Relaxed structures from a DFT study of interstitial H near the interface of amorphous Al2O3 on amorphous InGaZnO4

They can include metastable forms and reference structures, such as a clean host or a free molecule. Learned potentials proposed many of the starting structures, and made any amorphous part.

A periodic cell (Al52Ga20HIn20O158Zn20, charge -1), relaxed in r2SCAN:
271
Lattice="11 0 0 0 11 0 0 0 25.6374" pbc="T T T"
Ga 8.315 3.732 0.225
O 0.261 9.93 0.234
O 7.52 9.382 0.26
In 2.573 4.011 0.512
O 5.778 7.047 0.536
Zn 3.434 0.699 0.725
Ga 5.706 5.239 1.048
O 8.961 5.348 0.974
In 3.719 7.56 1.042
In 9.374 9.139 1.049
H 4.784 9.293 0.955
Zn 6.02 10.396 0.972
In 10.951 6.187 1.13
O 1.484 7.758 1.109
O 5.829 3.215 1.183
O 3.855 5.422 1.336
O 9.079 2.735 1.612
Zn 10.99 2.934 1.632
O 0.288 1 1.712
O 2.999 2.322 1.728
Zn 1.401 9.6 1.862
O 3 10.476 2.143
O 0.896 4.542 2.161
O 9.639 7.528 2.492
O 5.723 0.298 2.639
Ga 5.859 2.133 2.595
O 8.76 10.513 2.575
Zn 8.423 5.776 2.829
O 6.381 5.592 2.851
Ga 10.313 0.315 3.091
O 4.27 7.815 3.095
Ga 2.844 2.007 3.525
Zn 8.894 2.911 3.512
O 0.33 9.734 3.532
O 1.025 6.747 3.712
In 4.176 9.98 3.746
O 7.192 2.143 3.86
O 4.614 2.708 3.897
Zn 4.956 4.723 3.936
Ga 1.308 4.901 3.967
Ga 10.666 7.974 3.973
O 9.336 4.633 4.212
Zn 2.846 7.156 4.231
In 7.349 10.924 4.198
O 1.564 3.045 4.306
In 6.007 7.358 4.308
O 10.087 1.48 4.5
O 3.185 5.219 4.561
O 5.962 9.411 4.636
O 2.889 0.561 4.705
O 7.891 6.973 5.052
Zn 1.468 10.174 5.067
O 2.871 8.848 5.173
Ga 5.785 2.51 5.487
O 6.185 4.329 5.498
O 8.717 10.081 5.552
Zn 0.184 2.928 5.682
O 10.619 8.128 5.772
O 0.855 4.941 5.923
In 8.28 5.056 5.934
O 6.622 0.973 5.988
O 4.999 6.833 6.124
In 2.81 4.158 6.436
In 9.744 0.571 6.503
O 4.233 2.486 6.606
In 8.652 8.262 6.638
Zn 2.897 0.981 6.777
Zn 0.279 6.566 6.75
O 0.725 10.749 6.761
O 9.768 2.651 7.045
In 3.851 8.307 6.955
O 1.572 2.549 7.157
Zn 5.662 5.415 7.35
O 4.195 10.413 7.28
O 9.397 6.32 7.405
O 1.714 7.711 7.64
In 6.37 10.847 7.683
O 7.436 4.435 7.764
O 7.04 8.842 7.851
Ga 0.785 9.327 7.93
O 4.005 4.582 8.121
O 8.436 0.443 8.178
In 8.091 2.575 8.519
Ga 4.404 2.725 8.564
O 6.081 1.904 8.673
O 10.092 9.057 8.66
In 0.263 3.061 8.761
Zn 8.519 5.525 9.021
O 3.335 1.187 9.07
O 4.176 8.363 9.053
O 5.944 6.141 9.238
Ga 3.866 10.278 9.177
O 1.948 9.797 9.352
O 10.923 1.167 9.582
O 9.449 3.83 9.639
Zn 2.239 7.661 9.613
In 6.285 8.17 9.678
O 5.671 10.416 9.839
Zn 1.659 0.594 10.038
O 1.695 3.903 10
In 9.356 10.94 10.026
Ga 4.652 5.291 10.228
O 8.312 7.059 10.242
Ga 9.97 7.901 10.157
O 4.537 3.419 10.395
O 0.484 6.944 10.405
Zn 6.103 1.3 10.568
O 8.059 1.522 10.606
O 3.19 6.41 10.739
Ga 2.879 3.014 11.198
O 9.743 9.368 11.324
In 1.206 5.33 11.593
O 2.198 1.391 11.681
In 9.231 2.854 11.694
O 3.398 9.328 11.819
Zn 7.513 6.248 11.95
O 5.911 8.469 11.948
O 5.435 5.909 11.955
Ga 4.233 7.484 11.954
O 5.214 1.215 12.247
O 10.994 3.657 12.254
Zn 5.02 10.315 12.334
O 8.143 4.518 12.388
O 2.829 4.237 12.545
O 10.13 1.053 12.748
Ga 0.956 1.244 13.016
Ga 9.807 8.92 13.114
O 8.319 7.723 13.22
Ga 2.308 9.098 13.309
Zn 4.381 4.889 13.381
O 0.563 8.265 13.418
O 3.281 7.325 13.495
O 0.581 5.604 13.636
Ga 5.935 2.026 13.69
O 7.787 2.162 13.774
Ga 6.708 8.423 13.753
O 1.556 10.735 13.895
O 5.888 3.837 14.007
Al 0.095 3.972 14.045
Al 7.778 4.033 14.042
O 6.272 10.176 14.045
O 1.016 2.484 14.329
Al 0.669 6.97 14.647
O 9.512 9.921 14.606
In 9.329 1.057 14.77
O 9.468 3.769 14.826
O 7.499 5.553 15.024
O 3.14 9.213 15.093
O 5.761 7.582 15.203
O 4.152 5.674 15.329
Al 3.675 7.487 15.308
O 5.336 1.429 15.377
O 10.236 7.225 15.621
Al 1.972 10.422 15.633
O 2.004 6.759 15.732
Al 6.21 10.908 15.651
O 3.1 3.38 15.83
Al 5.854 5.649 15.799
Al 8.669 6.473 16.036
Al 1.438 2.5 16.073
O 0.697 4.248 16.072
Al 2.485 5.032 16.069
Al 9.854 8.963 16.076
O 7.848 0.289 16.212
O 2.276 0.976 16.307
O 8.206 8.225 16.348
Al 4.617 2.733 16.418
O 0.5 9.65 16.368
O 10.565 1.853 16.469
Al 9.851 3.557 16.65
O 5.771 4.071 16.768
O 5.556 9.728 16.775
Al 6.53 8.19 16.913
O 8.101 2.783 17.223
O 8.957 5.123 17.176
O 6.677 6.359 17.347
O 3.993 7.645 17.281
Al 7.311 4.299 17.607
O 2.757 10.142 17.697
Al 7.913 1.129 17.766
O 2.554 5.197 17.842
Al 4.221 9.293 17.834
O 4.311 1.909 17.934
Al 2.654 1.028 18.148
O 1.568 2.566 18.054
Al 1.018 9.567 18.08
Al 2.769 6.858 18.328
O 10.341 3.496 18.486
O 10.209 9.077 18.543
O 6.502 0.508 18.64
Al 10.905 1.775 18.619
Al 1.189 4.29 18.627
O 1.401 7.925 18.55
O 9.343 0.795 18.742
O 6.772 8.473 18.692
O 0.89 0.197 18.815
O 0.146 5.726 18.882
Al 7.231 6.762 19.128
Al 9.487 5.02 19.212
O 7.503 4.706 19.32
O 8.968 6.808 19.316
Al 10.72 7.417 19.261
Al 5.126 1.471 19.476
O 4.579 9.32 19.611
Al 9.498 10.286 19.646
Al 6.407 9.935 19.786
O 3.354 0.846 19.896
O 3.499 6.717 19.939
O 1.925 4.235 20.325
O 5.973 6.351 20.319
O 0.471 1.917 20.434
O 5.995 2.773 20.441
O 8.016 10.165 20.505
Al 0.993 0.2 20.707
Al 4.885 7.74 20.721
Al 6.174 4.591 20.769
O 2.057 9.743 20.814
O 5.587 0.313 20.879
O 9.808 4.685 20.944
O 0.127 7.464 20.987
Al 3.766 10.406 20.966
Al 2.992 5.459 21.061
O 10.461 10.37 21.073
O 6.253 8.744 21.409
Al 1.341 2.993 21.459
O 4.405 4.535 21.648
Al 6.614 1.63 21.798
Al 0.106 5.77 21.811
Al 1.671 8.177 21.75
O 3.65 8.321 21.949
O 1.882 6.312 22.136
Al 7.609 9.602 22.139
O 8.272 2.328 22.193
O 7.2 4.825 22.276
Al 8.877 4.158 22.364
O 1.022 0.458 22.518
O 2.714 2.425 22.486
O 0.553 4.02 22.62
O 3.881 10.915 22.778
Al 4.156 3.326 22.929
Al 10.621 10.249 22.865
O 7.045 0.118 22.995
O 9.086 9.078 22.991
O 5.575 2.281 23.123
O 9.862 5.95 23.084
Al 2.481 0.838 23.312
O 0.79 8.863 23.262
O 5.053 6.496 23.486
Al 4.188 7.978 23.576
Al 6.573 5.741 23.671
Al 5.394 10.893 23.741
Al 8.681 1.704 23.831
Al 9.331 7.456 23.753
O 9.375 3.553 24.109
O 7.626 7.123 24.106
O 5.479 9.134 24.117
O 10.006 0.543 24.157
Al 0.134 3.971 24.3
O 4.07 3.449 24.697
O 2.895 8.133 24.741
O 2.118 0.538 24.969
Al 5.758 2.614 25.04
O 6.649 4.593 25.048
Al 1.088 8.434 25.006
O 7.517 2.116 25.073
Al 6.588 8.141 25.113
O 1.024 5.193 25.191
O 10.302 7.689 25.229
O 5.173 0.781 25.297
O 0.593 2.611 25.331
Al 0.403 0.774 25.502

A periodic cell (Al52Ga20HIn20O158Zn20, charge -1), relaxed in r2SCAN:
271
Lattice="11 0 0 0 11 0 0 0 25.6374" pbc="T T T"
O 7.608 9.499 0.156
O 0.316 9.938 0.223
Ga 8.316 3.783 0.302
In 2.586 4.028 0.509
O 5.842 7.139 0.647
Zn 6.99 0.258 0.716
Zn 3.565 0.66 0.741
H 3.92 9.388 0.947
In 3.692 7.583 1.021
In 9.437 9.117 1.016
Ga 5.718 5.293 1.072
O 8.969 5.375 1.059
O 5.864 3.252 1.175
In 10.97 6.198 1.18
O 1.443 7.813 1.151
O 3.865 5.474 1.292
O 9.082 2.714 1.607
Zn 0 2.929 1.637
O 0.318 1.008 1.707
O 3.107 2.371 1.683
Zn 1.526 9.683 1.837
O 0.919 4.526 2.143
O 5.864 0.301 2.358
O 8.748 10.613 2.413
O 2.878 10.899 2.43
O 9.636 7.568 2.501
Ga 5.751 2.132 2.572
O 6.352 5.568 2.88
Zn 8.411 5.832 2.912
Ga 10.321 0.306 3.06
O 4.245 7.809 3.13
Ga 2.773 1.799 3.438
Zn 8.845 2.898 3.51
O 0.35 9.744 3.505
O 1.003 6.68 3.701
O 7.13 2.143 3.826
In 4.139 9.937 3.76
O 4.552 2.607 3.92
Zn 4.939 4.651 3.94
Ga 1.317 4.811 3.959
Ga 10.713 7.982 3.954
In 7.325 10.935 4.1
O 1.511 2.925 4.212
O 9.326 4.6 4.215
Zn 2.82 7.099 4.226
In 5.974 7.346 4.299
O 10.026 1.45 4.467
O 3.173 5.155 4.558
O 5.954 9.431 4.566
O 2.893 0.532 4.872
O 7.874 6.922 4.987
Zn 1.456 10.177 5.1
O 2.823 8.796 5.177
O 8.699 10.027 5.428
Ga 5.774 2.461 5.473
O 6.165 4.289 5.497
Zn 0.21 2.843 5.667
O 10.614 8.092 5.755
O 0.864 4.874 5.902
In 8.261 5.006 5.928
O 6.656 0.943 5.968
O 4.992 6.813 6.123
In 9.672 0.526 6.443
In 2.822 4.121 6.453
O 4.263 2.478 6.644
In 8.634 8.225 6.569
Zn 0.263 6.51 6.711
Zn 2.934 0.966 6.823
O 0.63 10.704 6.764
O 9.77 2.603 7.026
In 3.811 8.26 6.962
O 1.581 2.519 7.16
Zn 5.656 5.386 7.343
O 4.221 10.353 7.288
O 9.374 6.288 7.368
O 1.684 7.665 7.638
In 6.364 10.807 7.656
O 7.425 4.394 7.76
O 7.044 8.799 7.807
Ga 0.754 9.287 7.922
O 4.003 4.572 8.142
O 8.428 0.395 8.152
In 8.097 2.534 8.507
Ga 4.427 2.7 8.585
O 6.092 1.858 8.683
O 10.073 9.023 8.676
In 0.26 3.023 8.752
Zn 8.51 5.497 9.005
O 3.345 1.142 9.056
O 4.166 8.314 9.059
O 5.947 6.113 9.229
Ga 3.874 10.228 9.18
O 1.942 9.764 9.329
O 10.929 1.151 9.617
O 9.446 3.803 9.623
Zn 2.217 7.632 9.612
In 6.293 8.14 9.653
O 5.69 10.361 9.825
Zn 1.669 0.556 10.036
O 1.688 3.875 9.996
In 9.37 10.893 9.989
Ga 4.636 5.272 10.207
O 8.3 7.026 10.235
Ga 9.956 7.869 10.168
O 4.533 3.398 10.399
O 0.471 6.915 10.409
Zn 6.134 1.232 10.566
O 8.081 1.478 10.589
O 3.175 6.386 10.739
Ga 2.873 2.994 11.197
O 9.732 9.342 11.325
In 1.201 5.305 11.59
O 2.201 1.368 11.677
In 9.231 2.824 11.684
O 3.392 9.317 11.807
O 5.425 5.889 11.942
Zn 7.497 6.221 11.942
Ga 4.228 7.465 11.945
O 5.905 8.447 11.953
O 5.226 1.185 12.236
O 10.987 3.641 12.253
Zn 5.016 10.288 12.345
O 8.141 4.493 12.38
O 2.824 4.215 12.546
O 10.13 1.042 12.758
Ga 0.955 1.236 13.012
Ga 9.8 8.902 13.114
O 8.315 7.699 13.221
Ga 2.305 9.089 13.304
Zn 4.379 4.87 13.373
O 0.561 8.255 13.417
O 3.279 7.322 13.492
O 0.583 5.59 13.635
Ga 5.936 2.007 13.679
Ga 6.706 8.406 13.749
O 7.786 2.146 13.772
O 1.554 10.726 13.892
O 5.884 3.818 13.997
Al 0.088 3.96 14.043
Al 7.774 4.018 14.037
O 6.273 10.16 14.049
O 1.015 2.475 14.328
Al 0.669 6.959 14.642
O 9.504 9.908 14.601
In 9.33 1.045 14.769
O 9.462 3.763 14.827
O 7.492 5.54 15.023
O 3.135 9.207 15.092
O 5.757 7.574 15.206
O 4.147 5.667 15.324
Al 3.672 7.481 15.304
O 5.334 1.419 15.371
O 10.234 7.217 15.615
Al 1.967 10.417 15.63
O 2.001 6.752 15.733
Al 6.212 10.901 15.651
O 3.096 3.372 15.83
Al 5.848 5.649 15.8
Al 8.667 6.464 16.027
Al 1.433 2.493 16.073
O 0.692 4.24 16.073
Al 2.481 5.023 16.067
Al 9.851 8.954 16.069
O 7.849 0.283 16.215
O 2.271 0.969 16.308
Al 4.617 2.726 16.41
O 8.206 8.215 16.35
O 0.492 9.649 16.369
O 10.56 1.847 16.469
Al 9.847 3.55 16.65
O 5.767 4.067 16.763
O 5.554 9.725 16.777
Al 6.528 8.186 16.915
O 8.098 2.783 17.226
O 8.953 5.121 17.176
O 6.667 6.357 17.35
O 3.986 7.644 17.276
Al 7.305 4.299 17.606
O 2.753 10.141 17.705
Al 7.916 1.128 17.766
O 2.544 5.191 17.841
Al 4.216 9.291 17.835
O 4.314 1.907 17.931
Al 2.653 1.029 18.148
O 1.563 2.562 18.055
Al 1.01 9.57 18.081
Al 2.754 6.859 18.312
O 10.34 3.496 18.487
O 1.391 7.928 18.549
O 6.504 0.511 18.64
Al 10.906 1.774 18.631
Al 1.179 4.287 18.628
O 10.205 9.084 18.558
O 6.765 8.476 18.696
O 0.891 0.195 18.827
O 9.341 0.8 18.751
O 0.142 5.73 18.888
Al 7.225 6.762 19.128
Al 9.48 5.025 19.203
O 7.494 4.713 19.317
O 8.963 6.812 19.313
Al 10.713 7.422 19.266
Al 5.135 1.487 19.475
O 4.575 9.328 19.617
Al 9.499 10.294 19.66
Al 6.404 9.944 19.784
O 3.347 0.867 19.898
O 3.489 6.722 19.919
O 1.904 4.226 20.331
O 5.971 6.363 20.326
O 0.47 1.915 20.443
O 6.008 2.777 20.452
O 8.011 10.169 20.512
Al 1.004 0.202 20.72
Al 4.872 7.745 20.714
Al 6.174 4.6 20.774
O 2.076 9.747 20.844
O 5.578 0.326 20.875
O 9.792 4.69 20.935
Al 2.975 5.463 21.033
O 0.115 7.473 20.995
Al 3.776 10.441 20.96
O 10.467 10.386 21.084
O 6.234 8.75 21.429
Al 1.326 2.992 21.478
O 4.399 4.559 21.614
Al 6.601 1.634 21.833
Al 0.081 5.773 21.801
Al 1.673 8.171 21.771
O 3.647 8.253 21.97
O 1.853 6.281 22.122
Al 7.596 9.607 22.14
O 8.275 2.321 22.251
O 7.213 4.845 22.279
Al 8.887 4.176 22.378
O 1.033 0.477 22.54
O 2.72 2.458 22.505
O 0.475 3.988 22.632
O 3.883 10.923 22.775
Al 4.162 3.385 22.926
Al 10.623 10.257 22.871
O 6.969 0.083 23.009
O 9.078 9.087 22.983
O 5.624 2.405 23.129
O 9.821 5.941 23.08
Al 2.498 0.863 23.329
O 0.769 8.87 23.259
O 5.053 6.411 23.567
Al 4.154 7.869 23.598
Al 6.612 5.749 23.692
Al 9.317 7.468 23.745
Al 5.349 10.805 23.785
Al 8.727 1.738 23.882
O 7.613 7.163 24.145
O 10.016 0.542 24.178
O 9.331 3.552 24.185
O 5.376 9.08 24.22
Al 0.118 3.969 24.327
O 4.079 3.507 24.689
O 2.787 7.918 24.657
O 2.182 0.555 24.999
Al 5.736 2.661 25.02
Al 1.077 8.399 24.997
O 6.718 4.579 25.061
O 7.52 1.949 25.181
O 0.996 5.197 25.207
O 10.302 7.679 25.217
Al 6.603 8.215 25.176
O 5.197 0.822 25.25
O 0.594 2.602 25.323
Al 0.456 0.774 25.503

A periodic cell (Al52Ga20HIn20O158Zn20, charge -1), relaxed in r2SCAN:
271
Lattice="11 0 0 0 11 0 0 0 25.6374" pbc="T T T"
O 7.586 9.507 0.191
O 0.307 9.94 0.229
Ga 8.258 3.806 0.301
In 2.571 3.918 0.522
O 5.7 7.2 0.644
Zn 3.573 0.513 0.717
Zn 6.992 0.277 0.772
O 8.989 5.382 1.045
In 9.421 9.112 1.037
Ga 5.673 5.308 1.065
In 3.58 7.541 1.107
O 5.882 3.259 1.156
In 10.982 6.172 1.192
O 1.395 7.776 1.162
O 3.822 5.402 1.307
O 0.093 1.029 1.603
O 8.977 2.755 1.63
Zn 10.878 2.952 1.618
O 3.403 9.766 1.635
O 3.301 2.224 1.685
Zn 1.484 9.754 1.863
O 0.941 4.45 2.149
O 5.74 0.295 2.365
O 8.675 10.62 2.422
Ga 5.551 2.137 2.529
O 9.612 7.563 2.513
H 1.955 0.452 2.784
O 6.368 5.57 2.849
Zn 8.42 5.812 2.902
Ga 10.265 0.314 3.052
O 4.262 7.677 3.137
Ga 2.715 1.79 3.459
Zn 8.723 2.89 3.53
O 0.309 9.742 3.492
In 4.178 9.881 3.61
O 0.979 6.654 3.681
O 7.007 2.121 3.779
Zn 4.936 4.683 3.939
O 4.485 2.689 3.951
Ga 1.314 4.802 3.973
Ga 10.696 7.969 3.959
In 7.285 10.945 4.118
O 9.314 4.568 4.217
O 1.543 2.936 4.29
Zn 2.8 7.08 4.256
In 6.003 7.32 4.305
O 9.989 1.467 4.452
O 5.962 9.396 4.518
O 3.161 5.164 4.582
O 3.113 0.437 4.789
O 7.902 6.914 4.996
Zn 1.526 10.211 5.022
O 2.84 8.788 5.128
Ga 5.773 2.467 5.435
O 8.695 10.026 5.423
O 6.179 4.3 5.489
Zn 0.18 2.862 5.677
O 10.624 8.084 5.758
O 0.852 4.865 5.923
In 8.272 5.01 5.938
O 6.682 0.967 5.98
O 5.015 6.816 6.129
In 9.69 0.514 6.428
In 2.822 4.082 6.441
O 4.283 2.457 6.644
In 8.647 8.229 6.575
Zn 0.271 6.508 6.726
O 0.671 10.699 6.692
Zn 2.995 0.932 6.783
In 3.828 8.274 6.931
O 9.78 2.588 7.034
O 1.598 2.469 7.145
Zn 5.657 5.375 7.341
O 4.237 10.355 7.29
O 9.383 6.29 7.382
O 1.708 7.67 7.613
In 6.382 10.816 7.659
O 7.434 4.389 7.765
O 7.053 8.805 7.803
Ga 0.776 9.295 7.878
O 8.45 0.392 8.147
O 4.006 4.556 8.13
In 8.108 2.529 8.503
Ga 4.44 2.693 8.585
O 10.099 9.028 8.649
O 6.106 1.853 8.69
In 0.281 3.002 8.745
Zn 8.522 5.488 9.012
O 4.176 8.313 9.041
O 3.374 1.136 9.083
O 5.954 6.108 9.23
Ga 3.888 10.224 9.181
O 1.952 9.763 9.301
O 10.951 1.135 9.609
O 9.463 3.792 9.619
Zn 2.231 7.632 9.588
In 6.298 8.137 9.642
O 5.707 10.352 9.825
Zn 1.691 0.544 10.041
O 1.698 3.869 9.99
In 9.385 10.893 9.983
Ga 9.972 7.871 10.143
Ga 4.644 5.274 10.213
O 8.312 7.031 10.229
O 4.545 3.402 10.399
O 0.483 6.912 10.388
Zn 6.146 1.226 10.569
O 8.094 1.473 10.589
O 3.182 6.392 10.734
Ga 2.886 2.992 11.191
O 9.747 9.338 11.311
In 1.209 5.305 11.579
O 2.204 1.372 11.682
In 9.234 2.83 11.68
O 3.391 9.327 11.802
O 5.428 5.896 11.945
Zn 7.503 6.231 11.939
Ga 4.229 7.471 11.943
O 5.904 8.452 11.958
O 5.234 1.189 12.237
O 10.989 3.649 12.25
Zn 5.02 10.292 12.343
O 8.143 4.501 12.379
O 2.831 4.217 12.537
O 10.133 1.051 12.761
Ga 0.957 1.249 13.015
Ga 9.802 8.907 13.103
O 8.315 7.708 13.218
Ga 2.308 9.1 13.303
Zn 4.38 4.876 13.374
O 0.564 8.264 13.412
O 3.281 7.335 13.492
O 0.594 5.596 13.63
Ga 5.939 2.014 13.68
O 7.789 2.156 13.777
Ga 6.705 8.413 13.75
O 1.554 10.736 13.893
O 5.885 3.824 13.998
Al 0.086 3.971 14.037
Al 7.774 4.029 14.037
O 6.273 10.167 14.054
O 1.013 2.489 14.332
Al 0.672 6.966 14.635
O 9.504 9.914 14.593
In 9.331 1.052 14.77
O 9.464 3.782 14.829
O 7.489 5.551 15.024
O 3.134 9.217 15.095
O 5.757 7.585 15.212
O 4.146 5.678 15.326
Al 3.67 7.492 15.307
O 5.334 1.428 15.373
O 10.234 7.224 15.605
Al 1.965 10.427 15.63
O 2 6.763 15.733
Al 6.21 10.909 15.654
O 3.094 3.384 15.835
Al 5.846 5.663 15.804
Al 8.669 6.473 16.024
Al 1.43 2.506 16.078
O 0.692 4.253 16.087
Al 2.48 5.037 16.075
Al 9.852 8.961 16.059
O 7.849 0.292 16.218
O 2.265 0.98 16.312
Al 4.617 2.738 16.409
O 8.208 8.222 16.353
O 0.49 9.659 16.371
O 10.556 1.86 16.473
Al 9.846 3.565 16.653
O 5.765 4.079 16.765
O 5.553 9.735 16.784
Al 6.53 8.198 16.918
O 8.095 2.796 17.231
O 8.95 5.134 17.181
O 3.983 7.654 17.287
O 6.662 6.369 17.356
Al 7.302 4.312 17.61
O 2.754 10.153 17.712
Al 7.916 1.139 17.767
Al 4.216 9.3 17.845
O 4.313 1.919 17.93
O 2.546 5.206 17.851
Al 2.651 1.041 18.149
O 1.561 2.574 18.062
Al 1.009 9.581 18.084
Al 2.755 6.871 18.329
O 10.335 3.508 18.494
O 6.503 0.523 18.643
Al 10.903 1.786 18.635
Al 1.174 4.302 18.629
O 1.391 7.94 18.555
O 10.206 9.094 18.561
O 6.761 8.489 18.701
O 0.887 0.206 18.831
O 9.338 0.81 18.756
O 0.135 5.744 18.885
Al 7.219 6.776 19.134
Al 9.475 5.04 19.209
O 7.486 4.73 19.323
O 8.957 6.827 19.321
Al 10.711 7.434 19.269
Al 5.133 1.501 19.473
O 4.572 9.338 19.632
Al 9.498 10.301 19.659
Al 6.4 9.956 19.787
O 3.348 0.883 19.898
O 3.475 6.743 19.947
O 1.892 4.248 20.34
O 5.962 6.381 20.334
O 0.463 1.924 20.451
O 6.001 2.795 20.45
O 8.009 10.168 20.51
Al 0.998 0.211 20.723
Al 4.862 7.759 20.747
Al 6.166 4.617 20.779
O 2.075 9.759 20.845
O 5.58 0.342 20.876
O 9.784 4.711 20.944
O 0.118 7.482 20.999
Al 3.772 10.462 20.962
Al 2.964 5.477 21.056
O 10.463 10.386 21.086
Al 1.312 3.011 21.482
O 6.226 8.765 21.453
O 4.391 4.569 21.626
Al 6.604 1.653 21.823
Al 0.072 5.791 21.815
Al 1.674 8.182 21.776
O 3.632 8.271 22.005
Al 7.602 9.617 22.141
O 8.268 2.35 22.245
O 1.846 6.296 22.151
O 7.199 4.868 22.289
Al 8.878 4.201 22.389
O 1.029 0.472 22.543
O 2.704 2.465 22.502
O 0.466 4.008 22.637
O 3.883 10.944 22.775
Al 4.153 3.38 22.922
Al 10.625 10.251 22.872
O 6.991 0.103 23
O 9.079 9.089 22.989
O 5.614 2.398 23.124
O 9.8 5.956 23.09
Al 2.49 0.871 23.333
O 0.783 8.867 23.276
O 5.03 6.451 23.562
Al 4.15 7.92 23.639
Al 6.586 5.784 23.69
Al 9.293 7.476 23.772
Al 5.367 10.839 23.765
Al 8.712 1.752 23.873
O 10.008 0.557 24.162
O 9.327 3.562 24.193
O 7.585 7.189 24.18
O 5.368 9.129 24.246
Al 0.113 3.997 24.334
O 4.067 3.488 24.685
O 2.838 8.06 24.774
O 2.156 0.574 25
Al 5.715 2.638 25.025
Al 1.06 8.418 25.029
O 6.696 4.643 25.074
O 5.209 0.815 25.245
O 7.506 1.965 25.167
O 1.013 5.205 25.217
O 10.283 7.692 25.228
Al 6.568 8.24 25.205
O 0.625 2.632 25.329
Al 0.414 0.784 25.471
